Relaxed structures: amorphous Ge13Sb7Se80

A learned potential made each cell by melting and quenching, and DFT then relaxed it at 0 K.

A cell of the glass, with its volume free (Ge13Sb6Se78), relaxed in r2SCAN+rVV10:
97
Lattice="14.3188 0 0 0 14.3188 0 0 0 14.3188" pbc="T T T"
Se 11.314 9.038 0.333
Se 10.747 4.803 0.388
Se 8.491 1.339 0.53
Se 2.527 5.938 0.638
Se 0.771 9.416 0.576
Se 7.501 9.441 1.007
Ge 4.878 5.754 1.118
Se 5.722 3.575 1.151
Ge 13.151 8.838 1.829
Ge 9.629 9.608 1.927
Se 2.805 11.767 1.898
Se 13.21 13.768 2.167
Se 9.7 11.911 2.532
Se 10.033 4.38 2.644
Se 13.339 6.547 2.583
Se 6.55 14.266 2.846
Se 5.269 6.915 3.181
Se 4.71 11.365 3.194
Se 10.484 2.224 3.428
Ge 11.882 12.18 3.391
Se 1.743 1.349 3.677
Sb 5.233 3.246 3.699
Se 9.82 7.986 3.659
Se 13.021 10.131 3.82
Ge 13.85 0.61 4.139
Se 2.145 8.499 4.128
Se 7.262 1.69 4.225
Se 2.38 4.934 4.241
Se 6.59 5.369 4.368
Se 4.893 13.382 4.361
Se 12.546 2.578 4.563
Se 13.162 6.636 4.903
Se 8.064 8.698 5.022
Ge 1.198 6.684 5.369
Se 1.462 10.313 5.406
Ge 1.972 2.925 5.452
Se 11.513 13.052 5.54
Se 9.985 5.15 5.902
Se 8.161 12.273 6.015
Se 13.902 13.468 6.011
Se 5.001 9.466 6.178
Se 2.395 13.882 6.326
Se 9.044 10.201 6.563
Se 3.811 2.186 6.804
Se 8.409 3.645 6.755
Se 9.61 1.577 6.93
Se 0.32 3.353 7.103
Se 3.022 10.201 7.243
Sb 5.942 12.37 7.42
Se 10.259 6.834 7.526
Se 4.165 4.413 7.627
Se 1.54 7.04 7.701
Se 5.696 7.978 7.895
Se 12.868 10.555 8.078
Se 6.32 0.505 8.303
Ge 1.9 4.752 8.268
Se 12.471 6.664 8.282
Se 2.515 12.967 8.472
Se 8.614 0.631 8.824
Se 11.083 11.616 9.211
Se 1.256 0.398 9.61
Se 6.901 11.087 9.554
Se 11.668 13.847 9.552
Se 5.301 9.428 9.722
Se 0.141 10.548 9.805
Se 12.456 4.919 9.851
Se 7.135 6.346 10.197
Se 8.943 7.819 10.288
Se 1.468 4.374 10.582
Sb 8.744 4.496 11.255
Se 3.661 4.569 11.38
Se 6.739 2.895 11.553
Se 13.1 9.703 11.581
Se 7.605 13.535 11.625
Ge 2.219 0.115 11.747
Se 4.576 0.227 11.657
Se 2.41 8.296 11.654
Se 10.374 2.065 11.833
Sb 13.002 13.404 11.788
Se 11.925 6.017 11.873
Se 13.47 1.715 12.072
Se 8.927 10.886 12.102
Ge 8.197 1.272 12.501
Se 8.55 8.581 12.516
Se 1.761 12.25 12.701
Ge 3.402 6.453 12.807
Ge 0.328 8.359 12.807
Se 5.221 10.734 13.147
Se 1.199 1.649 13.258
Se 13.823 6.136 13.25
Se 5.675 6.787 13.447
Se 11.149 13.165 13.589
Se 8.676 5.429 13.76
Se 4.642 0.186 14.016
Sb 7.405 11.858 14.041
Ge 3.713 12.291 14.058
Sb 11.082 1.394 14.277

A cell of the glass, with its volume free (Ge13Sb8Se81), relaxed in r2SCAN+rVV10:
102
Lattice="14.6345 0 0 0 14.6345 0 0 0 14.6345" pbc="T T T"
Se 3.959 11.069 0.006
Se 8.156 4.094 0.089
Ge 10.935 0.673 0.306
Sb 12.768 3.497 0.29
Se 10.162 9.028 0.501
Se 5.036 7.185 0.728
Se 2.026 5.043 1.345
Sb 10.769 6.626 1.301
Se 13.84 8.503 1.342
Sb 1.073 11.913 1.463
Se 10.396 13.333 1.485
Se 4.335 5.043 1.604
Se 10.752 2.594 1.698
Se 8.168 9.281 1.698
Se 8.348 5.743 1.763
Se 8.161 14.118 1.816
Se 5.136 0.073 2.18
Se 13.252 12.662 2.154
Sb 1.607 8.122 2.647
Se 14.612 2.16 2.679
Se 1.92 13.842 3.028
Ge 14.289 14.464 3.25
Se 1.78 10.528 3.502
Se 6.064 11.232 3.454
Se 4.418 1.768 3.598
Se 6.498 2.969 3.653
Se 10.993 7.496 3.762
Ge 9.196 9.064 3.858
Se 8.157 14.478 4.152
Se 10.051 11.234 4.323
Se 4.125 7.817 4.465
Se 5.732 4.969 4.616
Ge 7.909 12.167 4.695
Ge 13.651 2.496 4.814
Se 11.947 4.139 4.834
Se 0.352 7.194 4.8
Se 13.056 0.232 5.238
Sb 2.419 5.757 5.223
Sb 8.634 5.847 5.577
Se 7.787 8.305 5.59
Ge 5.11 11.315 5.642
Se 13.206 10.617 5.699
Se 3.692 13.194 6.035
Se 3.702 9.43 6.146
Se 9.476 2.388 6.296
Se 0.564 3.432 6.343
Se 12.217 8.631 6.564
Se 6.482 5.077 6.873
Se 7.109 11.665 6.887
Se 7.414 1.333 6.964
Sb 13.129 5.061 6.998
Se 0.31 11.04 7.168
Se 10.153 6.125 7.739
Se 2.622 5.87 7.844
Se 4.946 14.052 7.895
Ge 10.044 3.775 8.169
Sb 3.054 1.177 8.377
Se 5.2 8.211 8.492
Se 1.005 7.421 8.617
Se 12.289 3.261 8.682
Se 11.299 11.391 8.694
Se 13.571 14.494 8.727
Ge 13.57 12.119 8.845
Se 12.095 9.204 8.851
Ge 7.969 1.246 9.264
Se 5.085 10.326 9.42
Se 9.742 14.329 9.612
Se 4.762 2.68 9.675
Se 2.719 10.683 9.789
Se 0.947 3.515 9.901
Se 8.514 9.578 9.88
Se 8.578 3.433 9.962
Se 2.398 14.21 10.295
Se 5.62 6.8 10.397
Se 1.978 8.563 10.417
Se 5.988 0.854 10.565
Ge 0.144 0.138 10.747
Se 14.408 11.333 10.964
Se 2.127 4.985 11.342
Ge 7.486 7.953 11.274
Se 14.303 2.328 11.536
Se 12.706 5.545 11.625
Se 9.058 6.305 11.905
Ge 8.262 10.878 11.869
Se 7.032 12.911 11.94
Ge 9.247 13.791 11.882
Se 13.868 13.212 12.3
Se 10.375 11.802 12.53
Se 12.87 7.678 12.555
Se 3.264 3.531 12.756
Se 7.228 5.055 12.833
Se 11.246 4.197 12.885
Se 3.473 12.551 12.861
Se 6.906 9.393 13.09
Se 9.367 1.131 13.189
Se 3.852 7.627 13.427
Se 2.818 14.492 13.979
Se 0.01 7.293 14.101
Se 2.351 9.33 14.14
Se 13.198 0.988 14.207
Se 1.758 3.172 14.498
Se 4.884 0.805 14.595

A cell of the glass, with its volume free (Ge13Sb6Se79), relaxed in r2SCAN+rVV10:
98
Lattice="14.4198 0 0 0 14.4198 0 0 0 14.4198" pbc="T T T"
Se 6.952 1.795 0.099
Se 12.946 5.826 0.129
Se 6.84 9.29 0.065
Se 5.834 3.939 0.273
Ge 3.173 8.548 0.291
Se 9.301 11.711 0.525
Se 10.105 4.24 0.813
Sb 1.04 5.48 0.762
Ge 11.855 2.632 0.858
Se 13.078 12.83 0.872
Se 1.324 1.436 0.99
Ge 8.808 2.375 1.517
Se 10.537 0.741 1.564
Se 3.541 1.11 1.95
Se 6.22 12.094 2.341
Ge 7.18 8.876 2.392
Se 13.375 3.201 2.644
Se 0.731 7.263 2.637
Se 2.902 8.149 2.629
Se 7.065 6.504 2.688
Se 9.394 9.557 2.909
Se 1.446 11.686 2.879
Ge 13.495 11.908 3.007
Sb 6.171 1.002 3.341
Se 11.714 6.508 3.324
Se 12.719 9.688 3.335
Se 5.578 10.228 3.621
Se 7.947 2.849 3.678
Se 7.718 13.356 3.678
Se 4.313 5.075 3.898
Se 2.21 4.081 4.113
Ge 2.943 1.81 4.176
Sb 11.695 4.12 4.416
Ge 9.977 7.757 4.362
Se 12.342 13.17 4.656
Se 7.995 6.511 4.853
Se 1.246 0.426 5.057
Se 1.775 10.946 5.089
Sb 3.177 13.119 5.434
Se 4.894 1.552 5.54
Ge 12.579 9.721 5.714
Se 13.765 4.485 5.963
Se 14.301 8.105 6.036
Ge 4.621 5.831 6.19
Se 5.293 8.133 6.359
Se 10.517 8.728 6.457
Se 12.843 11.927 6.619
Se 8.016 11.063 6.789
Se 11.98 1.206 7.153
Se 8.182 1.456 7.235
Se 6.345 4.478 7.191
Se 6.239 12.556 7.29
Se 2.631 5.605 7.488
Se 3.352 8.851 7.491
Se 2.995 3.29 7.795
Ge 12.742 3.366 7.758
Se 3.093 13.24 8.078
Se 1.105 0.024 8.33
Se 10.614 4.343 8.253
Se 0.212 7.898 8.352
Ge 10.135 1.984 8.477
Ge 7.527 14.088 8.624
Se 5.027 3.54 8.943
Se 8.63 10.737 8.996
Se 12.636 7.036 9.205
Se 0.147 11.045 9.377
Se 9.42 12.951 9.542
Se 14.055 3.366 9.722
Se 3.701 8.049 9.696
Se 11.556 9.037 9.823
Se 8.049 7.159 9.884
Se 14.357 13.238 9.991
Se 7.932 4.755 10.135
Se 5.916 0.398 10.208
Se 10.222 1.359 10.694
Se 4.375 10.041 10.733
Se 2.677 2.031 11.11
Se 6.019 12.613 11.098
Sb 11.986 3.726 11.365
Se 9.478 7.692 11.649
Sb 13.198 9.631 11.831
Se 2.459 10.817 11.881
Se 11.974 11.962 11.912
Se 13.136 6.106 12.225
Se 2.919 4.057 12.298
Se 8.875 4.435 12.272
Se 5.234 4.392 12.468
Se 3.355 0.363 12.59
Se 13.029 2.172 13.272
Se 8.267 6.494 13.304
Se 1.698 7.293 13.378
Se 6.32 12.961 13.356
Se 8.54 13.627 13.77
Se 1.469 14.145 13.829
Se 5.27 7.583 14.08
Se 11.998 9.092 14.212
Se 3.083 10.865 14.157
Ge 11.517 11.367 14.153

A cell of the glass, with its volume free (Ge13Sb8Se81), relaxed in r2SCAN+rVV10:
102
Lattice="14.6672 0 0 0 14.6672 0 0 0 14.6672" pbc="T T T"
Se 12.381 5.979 0.13
Se 1.927 3.245 0.224
Se 9.01 10.075 0.3
Sb 4.084 1.744 0.509
Se 0.441 13.747 1.127
Se 6.713 14.2 1.196
Se 8.647 7.968 1.327
Se 5.992 11.941 1.395
Se 12.569 1.95 1.544
Se 4.447 5.036 1.568
Se 2.304 10.71 1.711
Se 11.082 13.52 1.675
Sb 11.695 10.996 2.058
Se 6.752 5.127 2.352
Se 13.017 6.077 2.385
Se 2.324 7.501 2.483
Se 1.066 9.443 3.156
Se 8.576 1.825 3.333
Se 9.716 5.203 3.277
Se 12.328 8.081 3.406
Ge 6.778 0.313 3.453
Se 13.593 1.167 3.5
Se 1.486 5.655 3.653
Ge 5.301 12.014 3.667
Se 3.272 13.304 3.689
Ge 12.363 13.755 3.658
Sb 9.637 7.855 3.779
Se 13.541 11.691 3.803
Se 9.445 10.845 3.928
Ge 6.861 3.384 3.985
Se 5.052 1.839 4.149
Se 5.07 9.744 4.336
Se 3.43 5.025 4.844
Se 6.982 13.127 4.903
Ge 9.413 4.898 5.612
Se 10.948 13.771 5.649
Se 10.861 3.035 5.812
Se 10.577 11.447 5.848
Ge 2.579 12.914 5.942
Se 0.785 14.452 5.963
Se 7.163 4.442 6.109
Se 5.983 9.845 6.479
Se 2.041 10.675 6.511
Se 9.949 6.833 6.891
Se 7.913 0.916 6.962
Se 13.306 8.736 6.982
Ge 2.724 5.267 7.104
Sb 12.533 6.264 7.105
Se 0.597 4.218 7.251
Se 4.354 13.244 7.477
Se 10.031 1.75 7.603
Se 2.918 7.545 7.57
Ge 4.133 10.851 7.655
Se 13.18 1.574 8.122
Se 4.298 3.779 8.105
Ge 14.477 14.216 8.129
Se 12.879 12.48 8.377
Se 6.715 1.613 8.846
Se 2.583 1.374 8.986
Se 12.914 9.185 9.32
Ge 1.074 3.231 9.381
Se 8.921 5.299 9.598
Se 8.696 11.403 9.56
Se 11.061 4.274 9.654
Se 12.496 6.135 9.725
Se 9.067 9.09 9.741
Se 14.226 11.03 9.736
Se 4.293 10.188 9.912
Se 1.322 14.255 9.931
Se 7.014 14.18 9.983
Se 13.71 2.396 10.248
Sb 3.054 7.875 10.179
Se 10.433 0.076 10.343
Ge 4.153 4.446 10.416
Se 5.267 6.491 10.733
Se 4.933 13.387 10.679
Se 1.857 4.912 10.887
Sb 10.568 12.261 11.229
Se 4.717 2.321 11.394
Se 7.936 4.296 11.467
Se 8.227 8.557 11.841
Sb 8.891 0.757 12.318
Se 14.454 8.015 12.311
Se 1.459 11.548 12.661
Se 13.069 14.074 12.808
Se 10.151 9.365 13.039
Se 5.145 13.3 13.009
Se 4.031 9.361 13.079
Se 0.624 2.199 13.253
Se 9.017 5.411 13.275
Se 9.099 12.97 13.251
Se 10.843 2.198 13.419
Se 5.798 2.732 13.431
Se 14.37 6.037 13.517
Se 3.211 14.364 13.778
Ge 14.326 12.43 13.961
Se 4.966 5.814 14.087
Sb 1.554 9.353 14.052
Se 13.11 10.471 14.444
Ge 13.938 0.771 14.602
Se 9.342 3.531 14.643
Se 5.329 8.119 14.564

A cell of the glass, with its volume free (Ge13Sb6Se79), relaxed in r2SCAN+rVV10:
98
Lattice="14.39 0 0 0 14.39 0 0 0 14.39" pbc="T T T"
Ge 5.425 3.891 0.152
Se 10.903 0.198 0.474
Ge 3.485 1.032 0.565
Se 9.303 5.778 0.936
Se 1.189 0.667 0.959
Se 2.537 6.446 1.108
Se 1.009 11.219 1.148
Se 13.39 5.066 1.31
Se 8.807 3.547 1.471
Se 4.747 9.743 1.493
Se 9.499 11.897 1.512
Se 12.075 8.412 1.645
Se 6.915 8.931 1.918
Sb 7.155 12.936 2.293
Se 4.788 3.903 2.446
Ge 1.453 13.212 2.437
Se 4.788 1.54 2.534
Se 6.514 6.686 2.507
Se 13.437 6.924 2.8
Se 10.035 8.499 2.847
Se 3.663 12.77 3.34
Se 10.388 10.804 3.385
Se 7.908 0.778 3.484
Sb 13.575 1.93 3.453
Se 1.351 3.276 3.808
Se 1.339 9.622 4.201
Se 0.041 13.937 4.241
Se 7.199 11.826 4.607
Se 10.959 13.412 4.612
Se 6.263 6.613 4.888
Se 7.024 4.346 4.994
Ge 2.968 11.21 5.024
Se 10.353 2.421 5.126
Ge 8.67 13.649 5.131
Sb 2.496 1.449 5.231
Se 13.784 10.423 5.284
Se 10.627 6.297 5.382
Se 4.717 9.798 5.718
Se 12.632 2.195 5.871
Se 14.375 5.945 6.17
Se 3.98 3.43 6.323
Ge 10.056 4.307 6.534
Sb 3.107 7.846 6.49
Se 9.195 9.843 6.74
Se 2.103 12.464 6.829
Se 12.003 12.673 6.751
Ge 12.23 6.335 7.13
Se 7.78 4.288 7.229
Se 0.845 1.624 7.289
Ge 0.472 10.774 7.423
Se 8.407 13.987 7.435
Ge 2.204 3.467 7.875
Se 4.375 14.315 7.899
Se 1.129 5.573 8.196
Se 4.956 6.931 8.176
Sb 9.926 11.94 8.16
Se 11.524 4.458 8.41
Se 12.206 8.351 8.406
Se 1.627 8.952 8.366
Se 9.862 8.551 8.599
Se 6.553 11.464 8.826
Se 13.458 11.696 8.997
Sb 5.396 2.077 9.158
Se 9.573 1.602 9.6
Ge 5.004 13.034 9.821
Se 3.207 3.297 9.996
Se 4.836 8.348 10.038
Se 6.772 9.642 10.271
Se 8.495 4.751 10.381
Se 10.899 14.298 10.445
Se 14.296 0.141 10.672
Se 6.279 4.276 10.733
Se 13.471 2.323 10.946
Se 3.45 11.529 10.862
Se 5.804 0.439 11.171
Se 2.142 0.564 11.325
Se 9.855 3.18 11.436
Se 2.547 6.724 11.556
Se 9.557 12.8 11.703
Se 13.207 8.362 11.78
Se 11.811 10.182 11.918
Se 9.368 7.427 12.134
Se 0.937 5.107 12.227
Ge 2.539 12.947 12.543
Se 9.862 9.462 13.157
Se 13.607 2.579 13.28
Se 3.631 2.819 13.417
Se 10.692 5.927 13.392
Se 0.473 12.073 13.424
Se 9.007 14.188 13.521
Se 5.903 6.009 13.606
Ge 3.753 7.094 13.592
Se 4.37 9.406 13.586
Se 0.05 8.512 13.828
Se 7.432 2.686 14.157
Se 4.279 13.316 14.158
Se 11.487 2.435 14.324
Ge 0.505 6.224 14.263

A cell of the glass, with its volume free (Ge13Sb8Se81), relaxed in r2SCAN+rVV10:
102
Lattice="14.6218 0 0 0 14.6218 0 0 0 14.6218" pbc="T T T"
Se 0.308 3.977 0.267
Se 7 7.114 0.339
Se 9.146 13.48 0.305
Ge 10.288 5.457 0.352
Se 5.824 11.152 0.393
Ge 2.606 3.688 0.677
Se 3.474 5.898 0.726
Se 9.852 3.082 0.807
Se 6.656 3.457 1.065
Sb 11.585 13.127 1.084
Se 12.027 2.301 1.151
Se 12.372 5.821 1.376
Se 12.107 8.227 1.374
Se 2.95 14.01 1.465
Ge 5.678 5.537 1.605
Se 14.386 8.709 1.585
Se 8.885 6.83 1.713
Se 0.061 12.016 1.907
Se 0.842 14.179 2.549
Se 11.156 10.989 2.648
Se 3.176 2.559 2.703
Se 7.286 13.646 3.221
Se 8.846 0.787 3.286
Sb 5.312 8.611 3.312
Sb 7.447 2.945 3.566
Se 2.021 6.391 3.67
Se 9.805 4.079 3.819
Ge 13.147 11.607 3.753
Se 5.792 6.089 3.902
Se 7.709 9.521 3.916
Se 3.133 11.156 4.13
Ge 2.063 4.056 4.173
Se 14.35 3.526 4.364
Se 12.829 13.869 4.501
Se 12.312 6.864 4.763
Se 8.683 7.766 5.145
Se 14.434 10.147 5.108
Se 3.633 13.123 5.301
Se 3.944 9.337 5.43
Se 6.613 13.313 5.432
Ge 13.966 5.462 5.713
Se 1.424 6.639 5.967
Se 4.424 1.816 6.085
Ge 12.762 8.777 6.138
Se 9.599 4.436 6.21
Se 1.576 13.915 6.25
Se 3.093 3.773 6.331
Se 8.343 11.954 6.314
Se 6.665 2.474 6.42
Se 10.976 10.277 6.369
Se 13.115 13.535 6.836
Se 11.471 3.247 6.952
Se 7.941 7.987 7.336
Sb 10.869 0.126 7.356
Se 13.125 4.731 7.837
Se 9.132 13.005 8.262
Se 5.607 5.263 8.364
Se 13.43 8.229 8.361
Ge 2.192 13.204 8.439
Sb 9.776 9.464 8.544
Se 7.275 1.909 8.656
Se 1.697 10.912 8.656
Se 5.391 11.556 8.681
Se 11.303 7.353 8.839
Se 3.972 8.154 8.809
Sb 1.082 2.883 8.994
Se 4.472 13.673 9.108
Se 1.75 5.409 9.287
Se 8.17 4.005 9.359
Se 11.912 0.597 9.717
Ge 3.714 10.274 9.777
Se 3.457 2.231 9.935
Ge 3.872 4.56 9.874
Se 13.482 13.415 9.939
Se 10.29 3.185 10.02
Ge 5.654 6.995 10.05
Se 1 14.396 10.16
Se 7.653 7.984 10.61
Se 14.211 3.044 11.186
Se 8.375 0.637 11.622
Se 13.597 7.24 11.569
Se 7.356 11.874 11.635
Se 4.686 5.677 11.809
Se 11.143 12.417 11.953
Se 12.302 5.344 12.082
Se 3.649 10.206 12.103
Se 9.653 2.526 12.222
Se 6.257 1.335 12.364
Se 10.165 6.136 12.705
Se 0.926 7.302 12.862
Sb 6.77 9.584 12.99
Ge 0.79 2.444 13.119
Sb 4.873 12.606 13.147
Ge 9.187 11.867 13.179
Se 3.176 2.458 13.35
Se 12.307 1.15 13.625
Se 14.474 0.3 13.717
Se 12.465 11.636 13.718
Se 9.257 9.635 13.873
Se 0.699 9.264 14.097
Se 5.987 0.157 14.349
Se 2.448 12.571 14.359
